Relaxed surfaces of ScSnRu (P-62m)

Miller indices refer to the conventional cell with roughly a = 7.3 Å, c = 3.5 Å. A slab's termination, or an adsorbate's site, needn't be the most stable one. Unless it was free, the lattice is the bulk crystal's, which may come from another functional.

A (10-11) slab (12 Ru, 12 Sc and 12 Sn atoms), relaxed in r2SCAN with the first 14 atoms held:
36
Lattice="7.5897 0 0 3.7948 7.3751 0 0 0 26.4917" pbc="T T F"
Sn 4.862 7.245 11.27
Ru 7.59 6.94 11.425
Sc 2.946 2.276 11.922
Ru 7.59 2.276 11.922
Ru 3.795 4.987 12.419
Sn 8.657 4.682 12.574
Sc 6.117 0.002 13.079
Sn 5.456 3.035 13.413
Sc 6.117 6.067 13.746
Sn 1.067 1.387 14.251
Ru 3.795 1.082 14.406
Sc 2.946 3.793 14.903
Ru 7.59 3.793 14.903
Ru 3.795 6.505 15.4
Sn 9.277 7.284 7.556
Sc 5.974 3.025 7.966
Sn 4.793 5.791 8.25
Ru 7.482 5.557 8.539
Sc 2.874 0.682 9.009
Ru 7.547 0.802 8.988
Sn 8.74 3.209 9.221
Ru 3.897 3.461 9.496
Sc 9.91 5.794 10.125
Sn 5.445 1.483 10.475
Sc 6.186 4.522 10.78
Sn 8.643 6.212 15.504
Sc 6.114 1.595 15.944
Sn 5.436 4.59 16.434
Sc 2.306 0.202 16.737
Ru 4.02 2.426 17.401
Sn 8.941 2.865 17.608
Ru 7.706 5.197 17.721
Sc 2.895 5.585 17.793
Ru 7.055 0.896 18.125
Sn 4.563 0.149 18.761
Sc 6.214 3.065 18.855

A (30-32) slab (24 Ru, 24 Sc and 24 Sn atoms), relaxed in r2SCAN:
72
Lattice="7.5897 0 0 0 16.5385 0 0 0 24.6436" pbc="T T F"
Sn 4.647 3.712 7.278
Sc 6.04 1.019 7.68
Sn 5.671 14.389 7.708
Sn 4.823 8.67 7.768
Ru 7.218 3.325 7.905
Sc 6.643 5.909 7.892
Ru 3.95 6.178 7.877
Ru 7.459 8.977 7.96
Sc 6.367 11.282 7.994
Sn 1.101 13.126 8.524
Sc 2.097 10.265 8.741
Sn 1.68 7.223 8.841
Sn 1.221 1.435 8.993
Ru 3.819 12.916 8.973
Ru 3.905 1.763 9.111
Sc 2.997 15.394 9.12
Ru 0.036 15.604 9.109
Sc 2.381 4.217 9.231
Sc 6.14 3.038 10.17
Ru 0.031 5.511 10.318
Sn 4.861 5.807 10.265
Ru 3.754 8.328 10.314
Sc 6.722 8.283 10.3
Ru 7.58 10.999 10.33
Sn 5.487 16.531 10.437
Sn 4.787 10.813 10.456
Sc 6.192 13.488 10.557
Sc 2.313 12.363 11.349
Sn 1.072 15.09 11.494
Sn 1.672 9.313 11.642
Ru 0.062 1.037 11.695
Sc 2.912 0.998 11.682
Ru 3.793 3.759 11.702
Ru 3.806 14.794 11.662
Sc 2.298 6.308 11.798
Sn 1.079 3.503 11.872
Sc 6.093 5.006 12.846
Sn 4.873 7.811 12.772
Ru 7.588 7.555 12.942
Ru 3.857 10.277 12.948
Sn 5.467 2.001 13.001
Sc 6.707 10.316 12.962
Ru 0.011 13.058 12.982
Sn 4.866 12.763 13.149
Sc 6.107 15.489 13.294
Sc 2.397 14.364 14.086
Sn 0.992 0.501 14.187
Sn 1.692 11.322 14.207
Ru 3.785 0.315 14.314
Sc 2.927 3.031 14.344
Ru 7.549 2.986 14.329
Ru 3.826 5.803 14.325
Sn 1.066 5.507 14.378
Sc 2.345 8.276 14.473
Sc 6.176 7.097 15.412
Ru 0.11 9.551 15.533
Ru 3.831 12.248 15.535
Sc 6.792 12.459 15.524
Sn 5.016 9.879 15.651
Ru 0.024 14.936 15.67
Sn 5.475 4.091 15.802
Sc 5.892 1.049 15.902
Sn 4.896 14.727 16.12
Sc 2.572 0.032 16.65
Ru 3.665 2.337 16.684
Ru 3.423 7.989 16.739
Ru 0.156 5.136 16.766
Sc 2.848 5.405 16.752
Sn 1.028 2.644 16.876
Sn 1.876 13.463 16.936
Sc 2.245 10.295 16.964
Sn 0.852 7.602 17.365
